Relaxed crystal structures

K6SrI8 (Fm-3m), relaxed in r2SCAN:
{"group": "Fm-3m", "cell": {"a": 14.161}, "sites": [["K", "24d", 0, 0.25, 0.25], ["Sr", "4a", 0, 0, 0], ["I", "8c", 0.25, 0.25, 0.25], ["I", "24e", 0.2333, 0, 0]]}

K6CaCl8 (Fm-3m), relaxed in r2SCAN:
{"group": "Fm-3m", "cell": {"a": 12.511}, "sites": [["K", "24d", 0, 0.25, 0.25], ["Ca", "4a", 0, 0, 0], ["Cl", "8c", 0.25, 0.25, 0.25], ["Cl", "24e", 0.22, 0, 0]]}

K6MgCl8 (Fm-3m), relaxed in r2SCAN:
{"group": "Fm-3m", "cell": {"a": 12.379}, "sites": [["K", "24d", 0, 0.25, 0.25], ["Mg", "4a", 0, 0, 0], ["Cl", "8c", 0.25, 0.25, 0.25], ["Cl", "24e", 0.2066, 0, 0]]}

K6MgBr8 (Fm-3m), relaxed in r2SCAN:
{"group": "Fm-3m", "cell": {"a": 13.025}, "sites": [["K", "24d", 0, 0.25, 0.25], ["Mg", "4a", 0, 0, 0], ["Br", "8c", 0.25, 0.25, 0.25], ["Br", "24e", 0.2098, 0, 0]]}

K6MgBr6Cl2 (Fm-3m), relaxed in r2SCAN:
{"group": "Fm-3m", "cell": {"a": 12.852}, "sites": [["K", "24d", 0, 0.25, 0.25], ["Mg", "4a", 0, 0, 0], ["Cl", "8c", 0.25, 0.25, 0.25], ["Br", "24e", 0.2118, 0, 0]]}

K6MgBr2Cl6 (Fm-3m), relaxed in r2SCAN:
{"group": "Fm-3m", "cell": {"a": 12.592}, "sites": [["K", "24d", 0, 0.25, 0.25], ["Mg", "4a", 0, 0, 0], ["Br", "8c", 0.25, 0.25, 0.25], ["Cl", "24e", 0.2042, 0, 0]]}

Na6MgBr8 (Fm-3m), relaxed in r2SCAN:
{"group": "Fm-3m", "cell": {"a": 11.788}, "sites": [["Na", "24d", 0, 0.25, 0.25], ["Mg", "4a", 0, 0, 0], ["Br", "8c", 0.25, 0.25, 0.25], ["Br", "24e", 0.2297, 0, 0]]}

Ba6ThO8 (Fm-3m), relaxed in r2SCAN:
{"group": "Fm-3m", "cell": {"a": 10.992}, "sites": [["Ba", "24d", 0, 0.25, 0.25], ["Th", "4a", 0, 0, 0], ["O", "8c", 0.25, 0.25, 0.25], ["O", "24e", 0.2126, 0, 0]]}

K6MgCl8 (P63/mmc), relaxed in r2SCAN:
{"group": "P6_3/mmc", "cell": {"a": 8.691, "c": 14.512}, "sites": [["Mg", "2a", 0, 0, 0], ["K", "6g", 0.5, 0, 0], ["K", "6h", 0.8363, 0.6726, 0.25], ["Cl", "4f", "1/3", "2/3", 0.6228], ["Cl", "12k", 0.1376, 0.2752, 0.1026]]}

K6MgCl8 (I4/mmm), relaxed in r2SCAN:
{"group": "I4/mmm", "cell": {"a": 4.711, "c": 40.928}, "sites": [["Mg", "2a", 0, 0, 0], ["Cl", "4c", 0, 0.5, 0], ["Cl", "4e", 0, 0, 0.0628], ["K", "4e", 0, 0, 0.1372], ["Cl", "4e", 0, 0, 0.2125], ["K", "4e", 0, 0, 0.2882], ["Cl", "4e", 0, 0, 0.3644], ["K", "4e", 0, 0, 0.4421]]}

K6MgCl8 (Cmce), relaxed in r2SCAN:
{"group": "Cmce", "cell": {"a": 41.598, "b": 6.543, "c": 6.543}, "sites": [["Mg", "4a", 0, 0, 0], ["Cl", "8f", 0, 0.3147, 0.1853], ["Cl", "8d", 0.0633, 0, 0], ["K", "8d", 0.1379, 0, 0], ["Cl", "8d", 0.2126, 0, 0], ["K", "8d", 0.2875, 0, 0], ["Cl", "8d", 0.3624, 0, 0], ["K", "8d", 0.438, 0, 0]]}
